Relaxed structures: Pnma NaMgF3(010) on Aem2 Bi2TeO5(100)

3 cells of NaMgF3(010) on 2 of Bi2TeO5(100), with [100] along [001]; the film is strained by +4.0% and +1.0% in the plane and −1.2% along its normal. The learned potential PET-MAD placed the film on the substrate, for up to three pairs of terminations. DFT then relaxed up to 6 Å on each side of the interface, with the rest of the substrate held and the rest of the film rigid, and the same atoms of each slab alone.

The strained slab of Pnma NaMgF3(010) alone (90 F, 30 Mg and 30 Na atoms), relaxed in r2SCAN+rVV10:
150
Lattice="5.4944 0 0 0 16.4394 0 0 0 30.72" pbc="T T F"
F 1.968 2.938 6.752
F 4.715 3.193 6.751
F 1.968 8.419 6.75
F 4.714 8.674 6.753
F 1.968 13.899 6.75
F 4.715 14.153 6.752
Mg 3.469 1.768 7.149
Mg 0.721 4.363 7.149
Mg 3.469 7.248 7.149
Mg 0.722 9.842 7.149
Mg 3.469 12.728 7.149
Mg 0.722 15.322 7.149
F 2.182 0.227 7.354
F 4.929 0.424 7.353
F 2.181 5.707 7.353
F 4.928 5.903 7.353
F 2.181 11.188 7.353
F 4.928 11.384 7.353
Na 0.913 1.618 8.894
Na 3.658 4.513 8.889
Na 0.914 7.097 8.897
Na 3.657 9.992 8.887
Na 0.912 12.577 8.894
Na 3.658 15.472 8.89
F 3.314 2.221 9.012
F 0.566 3.908 9.012
F 3.312 7.7 9.012
F 0.567 9.388 9.012
F 3.312 13.181 9.012
F 0.567 14.867 9.012
F 2.311 0.089 10.474
F 5.058 0.558 10.471
F 2.311 5.569 10.473
F 5.057 6.037 10.471
F 2.311 11.049 10.473
F 5.058 11.517 10.471
Mg 3.451 1.692 10.884
Mg 0.703 4.434 10.884
Mg 3.451 7.172 10.884
Mg 0.704 9.914 10.884
Mg 3.451 12.652 10.884
Mg 0.704 15.394 10.884
F 1.86 2.836 11.265
F 4.608 3.289 11.266
F 1.86 8.316 11.265
F 4.608 8.769 11.265
F 1.86 13.796 11.266
F 4.608 14.249 11.265
F 3.639 1.159 12.757
Na 0.436 1.753 12.755
Na 3.19 4.372 12.756
F 0.882 4.968 12.756
F 3.639 6.639 12.757
Na 0.436 7.233 12.755
Na 3.19 9.852 12.756
F 0.882 10.448 12.756
F 3.639 12.119 12.757
Na 0.436 12.712 12.755
Na 3.19 15.332 12.756
F 0.882 15.928 12.756
F 1.851 2.812 14.249
F 1.851 8.292 14.249
F 1.851 13.772 14.249
F 4.596 3.307 14.255
F 4.596 8.786 14.255
F 4.596 14.266 14.255
Mg 3.465 1.688 14.621
Mg 0.718 4.43 14.621
Mg 3.465 7.168 14.621
Mg 0.718 9.909 14.621
Mg 3.465 12.648 14.621
Mg 0.718 15.389 14.621
F 2.334 0.072 14.989
F 5.08 0.566 14.993
F 2.334 5.552 14.989
F 5.08 6.046 14.993
F 2.334 11.032 14.989
F 5.08 11.526 14.993
Na 0.998 1.626 16.488
F 3.29 2.219 16.486
F 0.556 3.894 16.487
Na 3.737 4.485 16.486
Na 0.998 7.106 16.488
F 3.29 7.699 16.486
F 0.556 9.373 16.487
Na 3.737 9.965 16.486
Na 0.998 12.586 16.488
F 3.29 13.178 16.486
F 0.556 14.853 16.487
Na 3.737 15.445 16.486
F 2.334 0.072 17.985
F 5.078 0.567 17.98
F 2.334 5.552 17.985
F 5.078 6.047 17.98
F 2.334 11.032 17.985
F 5.078 11.526 17.98
Mg 3.464 1.69 18.353
Mg 0.717 4.431 18.352
Mg 3.464 7.17 18.353
Mg 0.717 9.911 18.352
Mg 3.464 12.649 18.353
Mg 0.717 15.39 18.352
F 1.85 2.813 18.725
F 4.595 3.308 18.719
F 1.85 8.293 18.725
F 4.595 8.788 18.719
F 1.85 13.773 18.725
F 4.595 14.267 18.719
F 3.632 1.164 20.232
Na 0.442 1.751 20.209
Na 3.192 4.373 20.203
F 0.884 4.961 20.231
F 3.632 6.643 20.232
Na 0.442 7.23 20.209
Na 3.192 9.853 20.203
F 0.884 10.441 20.231
F 3.632 12.123 20.232
Na 0.442 12.71 20.209
Na 3.192 15.333 20.203
F 0.884 15.921 20.231
F 1.843 2.812 21.731
F 4.591 3.313 21.728
F 1.843 8.291 21.731
F 4.591 8.793 21.728
F 1.843 13.771 21.731
F 4.591 14.272 21.728
Mg 3.473 1.677 22.121
Mg 0.726 4.447 22.12
Mg 3.473 7.157 22.121
Mg 0.726 9.927 22.12
Mg 3.473 12.637 22.121
Mg 0.726 15.407 22.12
F 2.346 0.059 22.479
F 5.094 0.585 22.478
F 2.346 5.539 22.479
F 5.094 6.065 22.478
F 2.346 11.019 22.479
F 5.094 11.545 22.478
Na 1.026 1.819 23.779
Na 3.772 4.308 23.776
Na 1.026 7.299 23.779
Na 3.772 9.787 23.776
Na 1.026 12.779 23.779
Na 3.772 15.267 23.776
F 3.262 2.155 23.982
F 0.514 3.972 23.982
F 3.262 7.635 23.982
F 0.514 9.452 23.982
F 3.262 13.115 23.982
F 0.514 14.932 23.982

The interface (32 Bi, 90 F, 30 Mg, 30 Na, 80 O and 16 Te atoms), relaxed in r2SCAN+rVV10:
278
Lattice="5.4944 0 0 0 16.4394 0 0 0 53.76" pbc="T T F"
O 1.599 2.393 6.661
O 1.614 5.812 6.664
O 4.346 10.613 6.661
O 4.361 14.032 6.664
Bi 0.242 4.11 7.245
Bi 2.99 12.329 7.245
Te 2.973 1.324 7.358
Te 2.977 6.899 7.356
Te 0.226 9.543 7.358
Te 0.23 15.119 7.356
O 4.063 2.601 8.2
O 4.079 5.635 8.202
O 1.316 10.82 8.2
O 1.332 13.855 8.202
O 2.122 0.672 8.89
O 2.12 7.555 8.883
O 4.869 8.892 8.89
O 4.867 15.774 8.883
O 0.898 4.103 9.182
O 3.645 12.323 9.182
Bi 2.832 4.109 10.222
Bi 0.085 12.329 10.222
Bi 0.23 1.394 10.347
Bi 0.229 6.827 10.348
Bi 2.977 9.614 10.347
Bi 2.976 15.047 10.348
O 1.771 2.643 11.399
O 1.771 5.577 11.399
O 4.518 10.863 11.399
O 4.518 13.796 11.399
O 1.351 0 11.608
O 4.098 0 11.608
O 1.351 8.22 11.608
O 4.098 8.22 11.608
O 4.518 2.643 11.818
O 4.518 5.577 11.818
O 1.771 10.863 11.818
O 1.771 13.796 11.818
Bi 2.979 1.397 12.871
Bi 2.979 6.823 12.871
Bi 0.232 9.617 12.871
Bi 0.232 15.043 12.871
Bi 0.078 4.11 12.996
Bi 2.825 12.329 12.996
O 3.633 4.11 14.017
O 0.886 12.329 14.017
O 4.872 0.735 14.339
O 4.872 7.485 14.339
O 2.125 8.954 14.339
O 2.125 15.705 14.339
O 1.323 2.611 15.02
O 1.323 5.608 15.02
O 4.07 10.831 15.02
O 4.07 13.828 15.02
Te 0.278 1.31 15.864
Bi 2.903 4.11 15.946
Te 0.278 6.91 15.864
Te 3.025 9.53 15.864
Bi 0.156 12.329 15.946
Te 3.025 15.129 15.864
O 4.426 2.386 16.611
O 4.426 5.833 16.611
O 1.679 10.606 16.611
O 1.679 14.053 16.611
O 1.679 2.386 18.126
O 1.679 5.833 18.126
O 4.426 10.606 18.126
O 4.426 14.053 18.126
Bi 0.156 4.11 18.791
Bi 2.903 12.329 18.791
Te 3.025 1.31 18.873
Te 3.025 6.91 18.873
Te 0.278 9.53 18.873
Te 0.278 15.129 18.873
O 4.07 2.611 19.718
O 4.07 5.608 19.718
O 1.323 10.831 19.718
O 1.323 13.828 19.718
O 2.125 0.735 20.398
O 2.125 7.485 20.398
O 4.872 8.954 20.398
O 4.872 15.705 20.398
O 0.886 4.11 20.72
O 3.633 12.329 20.72
Bi 2.825 4.11 21.741
Bi 0.078 12.329 21.741
Bi 0.232 1.397 21.866
Bi 0.232 6.823 21.866
Bi 2.979 9.617 21.866
Bi 2.979 15.043 21.866
O 1.771 2.643 22.92
O 1.771 5.577 22.92
O 4.518 10.863 22.92
O 4.518 13.796 22.92
O 1.351 0 23.129
O 4.098 0 23.129
O 1.351 8.22 23.129
O 4.098 8.22 23.129
O 4.435 2.685 23.233
O 1.688 13.755 23.233
O 4.442 5.531 23.257
O 1.695 10.908 23.258
Bi 2.993 1.473 24.318
Bi 2.995 6.823 24.346
Bi 0.248 9.616 24.346
Bi 0.246 14.967 24.317
Bi 5.428 4.086 24.58
Bi 2.681 12.355 24.58
O 3.431 4.067 25.427
O 0.684 12.372 25.427
O 5.284 7.116 25.481
O 2.535 9.318 25.482
O 5.364 1.725 25.611
O 2.618 14.714 25.61
O 0.713 5.03 27.092
O 3.462 11.407 27.088
Te 0.094 6.797 27.303
Te 2.84 9.641 27.303
Te 0.163 1.34 27.437
Te 2.91 15.099 27.437
Bi 2.943 4.146 27.489
Bi 0.196 12.294 27.489
O 1.863 2.104 27.601
O 4.611 14.336 27.601
O 3.812 6.413 27.773
O 1.065 10.027 27.773
O 4.606 2.658 28.253
O 1.86 13.78 28.252
Na 2.938 1.468 29.847
Na 0.19 14.973 29.848
F 0.694 0.759 29.868
Na 0.106 4.057 29.927
F 3.364 4.572 29.941
F 0.698 6.259 29.855
F 3.445 10.182 29.855
F 0.616 11.868 29.941
Na 2.853 12.384 29.929
F 3.441 15.68 29.867
Na 2.983 6.759 30.008
Na 0.235 9.681 30.008
F 1.58 2.969 31.328
F 4.406 8.009 31.294
F 1.659 8.432 31.293
F 4.327 13.472 31.329
F 4.338 2.466 31.405
F 1.591 13.974 31.404
Mg 0.466 1.335 31.727
Mg 0.483 6.832 31.714
Mg 3.23 9.608 31.714
Mg 3.213 15.105 31.727
Mg 3.196 4.071 31.781
Mg 0.448 12.369 31.781
F 4.809 5.245 32.126
F 2.062 11.196 32.127
F 2.082 0.251 32.157
F 2.083 5.713 32.152
F 4.83 10.727 32.151
F 4.829 16.189 32.155
Na 3.493 1.293 33.626
F 0.304 1.897 33.619
F 3.022 3.56 33.638
Na 0.711 4.149 33.632
Na 3.481 6.79 33.643
F 0.298 7.385 33.603
F 3.043 9.055 33.603
Na 0.734 9.65 33.642
Na 3.458 12.29 33.633
F 0.278 12.881 33.639
F 3.048 14.543 33.619
Na 0.746 15.147 33.624
F 2.079 0.248 35.134
F 4.824 5.233 35.128
F 2.079 5.727 35.134
F 4.824 10.713 35.128
F 2.079 11.207 35.134
F 4.824 16.193 35.128
Mg 0.462 1.371 35.501
Mg 3.21 4.109 35.501
Mg 0.462 6.85 35.501
Mg 3.21 9.589 35.501
Mg 0.462 12.33 35.501
Mg 3.21 15.069 35.501
F 4.341 2.493 35.868
F 1.596 2.987 35.873
F 4.341 7.973 35.868
F 1.596 8.467 35.873
F 4.341 13.453 35.868
F 1.596 13.947 35.873
F 0.625 0.835 37.366
Na 2.938 1.426 37.366
Na 0.183 4.047 37.367
F 3.385 4.64 37.366
F 0.625 6.315 37.366
Na 2.938 6.906 37.366
Na 0.183 9.527 37.367
F 3.385 10.119 37.366
F 0.625 11.794 37.366
Na 2.938 12.386 37.366
Na 0.183 15.007 37.367
F 3.385 15.599 37.366
F 4.341 2.493 38.864
F 1.597 2.987 38.86
F 4.341 7.973 38.864
F 1.597 8.467 38.86
F 4.341 13.453 38.864
F 1.597 13.947 38.86
Mg 0.464 1.372 39.232
Mg 3.211 4.111 39.232
Mg 0.464 6.851 39.232
Mg 3.211 9.59 39.232
Mg 0.464 12.331 39.232
Mg 3.211 15.07 39.232
F 2.08 0.249 39.599
F 4.825 5.234 39.604
F 2.08 5.729 39.599
F 4.825 10.714 39.604
F 2.08 11.208 39.599
F 4.825 16.194 39.604
Na 3.485 1.313 41.097
F 0.299 1.909 41.097
F 3.036 3.58 41.098
Na 0.744 4.174 41.097
Na 3.485 6.793 41.097
F 0.299 7.389 41.097
F 3.036 9.06 41.098
Na 0.744 9.653 41.097
Na 3.485 12.273 41.097
F 0.299 12.868 41.097
F 3.036 14.539 41.098
Na 0.744 15.133 41.097
F 2.066 0.231 42.588
F 4.814 5.256 42.588
F 2.066 5.711 42.588
F 4.814 10.736 42.588
F 2.066 11.191 42.588
F 4.814 16.216 42.588
Mg 0.475 1.376 42.967
Mg 3.223 4.112 42.968
Mg 0.475 6.856 42.967
Mg 3.223 9.592 42.968
Mg 0.475 12.335 42.967
Mg 3.223 15.072 42.968
F 4.365 2.511 43.374
F 1.619 2.976 43.378
F 4.365 7.991 43.374
F 1.619 8.455 43.378
F 4.365 13.471 43.374
F 1.619 13.935 43.378
F 0.614 0.852 44.842
F 3.363 4.638 44.84
F 0.614 6.331 44.842
F 3.363 10.117 44.84
F 0.614 11.811 44.842
F 3.363 15.597 44.84
Na 3.002 1.454 44.952
Na 0.255 4.038 44.952
Na 3.002 6.934 44.952
Na 0.255 9.518 44.952
Na 3.002 12.414 44.952
Na 0.255 14.998 44.952
F 4.496 2.65 46.511
F 1.749 2.841 46.514
F 4.496 8.13 46.511
F 1.749 8.32 46.514
F 4.496 13.61 46.511
F 1.749 13.8 46.514
Mg 0.457 1.304 46.703
Mg 3.204 4.187 46.704
Mg 0.457 6.784 46.703
Mg 3.204 9.667 46.704
Mg 0.457 12.264 46.703
Mg 3.204 15.147 46.704
F 1.954 0.13 47.11
F 4.701 5.364 47.111
F 1.954 5.609 47.11
F 4.701 10.844 47.111
F 1.954 11.089 47.11
F 4.701 16.323 47.111

The strained slab of Pnma NaMgF3(010) alone (90 F, 30 Mg and 30 Na atoms), relaxed in r2SCAN+rVV10:
150
Lattice="5.4944 0 0 0 16.4394 0 0 0 30.72" pbc="T T F"
F 0.658 0.909 6.743
F 3.405 4.57 6.743
F 0.658 6.384 6.743
F 3.407 10.05 6.741
F 0.658 11.869 6.741
F 3.406 15.53 6.742
Na 2.89 1.239 6.936
Na 0.142 4.237 6.934
Na 2.888 6.718 6.939
Na 0.145 9.721 6.935
Na 2.89 12.197 6.934
Na 0.144 15.202 6.934
F 4.295 2.46 8.263
F 1.548 3.018 8.262
F 4.297 7.941 8.261
F 1.551 8.494 8.257
F 4.295 13.42 8.262
F 1.548 13.978 8.261
Mg 0.44 1.382 8.602
Mg 3.187 4.096 8.602
Mg 0.44 6.861 8.601
Mg 3.188 9.575 8.6
Mg 0.44 12.342 8.6
Mg 3.187 15.056 8.601
F 2.074 0.256 8.991
F 4.819 5.223 8.992
F 2.073 5.735 8.993
F 4.821 10.702 8.99
F 2.073 11.214 8.99
F 4.821 16.182 8.991
Na 3.464 1.316 10.511
F 0.28 1.892 10.494
F 3.025 3.585 10.494
Na 0.716 4.162 10.509
Na 3.464 6.796 10.511
F 0.281 7.373 10.494
F 3.024 9.066 10.493
Na 0.717 9.643 10.51
Na 3.464 12.275 10.51
F 0.281 12.851 10.494
F 3.025 14.545 10.494
Na 0.716 15.12 10.509
F 2.065 0.246 12.008
F 4.811 5.232 12.001
F 2.065 5.726 12.008
F 4.811 10.711 12.001
F 2.065 11.206 12.008
F 4.811 16.191 12.001
Mg 0.449 1.369 12.374
Mg 3.196 4.108 12.374
Mg 0.449 6.849 12.374
Mg 3.196 9.588 12.374
Mg 0.449 12.329 12.374
Mg 3.196 15.067 12.374
F 4.328 2.492 12.742
F 1.582 2.986 12.746
F 4.328 7.972 12.742
F 1.582 8.465 12.746
F 4.328 13.451 12.742
F 1.582 13.945 12.746
F 0.611 0.833 14.24
Na 2.924 1.425 14.239
Na 0.169 4.046 14.24
F 3.371 4.638 14.239
F 0.611 6.313 14.24
Na 2.924 6.904 14.239
Na 0.169 9.526 14.24
F 3.371 10.118 14.239
F 0.611 11.793 14.24
Na 2.924 12.384 14.239
Na 0.169 15.005 14.24
F 3.371 15.598 14.239
F 4.328 2.491 15.738
F 1.583 2.986 15.733
F 4.328 7.971 15.738
F 1.583 8.466 15.733
F 4.328 13.451 15.738
F 1.583 13.946 15.733
Mg 0.451 1.37 16.105
Mg 3.198 4.109 16.106
Mg 0.451 6.85 16.105
Mg 3.198 9.589 16.106
Mg 0.451 12.33 16.105
Mg 3.198 15.069 16.106
F 2.066 0.247 16.472
F 4.811 5.233 16.478
F 2.066 5.727 16.472
F 4.811 10.713 16.478
F 2.066 11.207 16.472
F 4.811 16.192 16.478
Na 3.471 1.312 17.971
F 0.285 1.907 17.971
F 3.023 3.578 17.971
Na 0.731 4.172 17.97
Na 3.471 6.792 17.971
F 0.285 7.387 17.971
F 3.023 9.058 17.971
Na 0.731 9.652 17.97
Na 3.471 12.271 17.971
F 0.285 12.867 17.971
F 3.023 14.538 17.971
Na 0.731 15.132 17.97
F 2.052 0.23 19.461
F 4.8 5.255 19.461
F 2.052 5.709 19.461
F 4.8 10.735 19.461
F 2.052 11.189 19.461
F 4.8 16.214 19.461
Mg 0.461 1.374 19.841
Mg 3.209 4.111 19.841
Mg 0.461 6.854 19.841
Mg 3.209 9.59 19.841
Mg 0.461 12.334 19.841
Mg 3.209 15.07 19.841
F 4.351 2.51 20.247
F 4.351 7.99 20.247
F 4.351 13.469 20.247
F 1.605 2.974 20.251
F 1.605 8.454 20.251
F 1.605 13.934 20.251
F 0.601 0.85 21.715
F 3.349 4.636 21.714
F 0.601 6.33 21.715
F 3.349 10.116 21.714
F 0.601 11.809 21.715
F 3.349 15.596 21.714
Na 2.988 1.452 21.825
Na 0.241 4.037 21.825
Na 2.988 6.932 21.825
Na 0.241 9.517 21.825
Na 2.988 12.412 21.825
Na 0.241 14.996 21.825
F 4.482 2.648 23.384
F 1.735 2.839 23.388
F 4.482 8.128 23.384
F 1.735 8.319 23.388
F 4.482 13.608 23.384
F 1.735 13.799 23.388
Mg 0.443 1.303 23.577
Mg 3.19 4.186 23.577
Mg 0.443 6.783 23.577
Mg 3.19 9.665 23.577
Mg 0.443 12.262 23.577
Mg 3.19 15.145 23.577
F 1.941 0.128 23.983
F 4.687 5.362 23.984
F 1.941 5.608 23.983
F 4.687 10.842 23.984
F 1.941 11.088 23.983
F 4.687 16.322 23.984
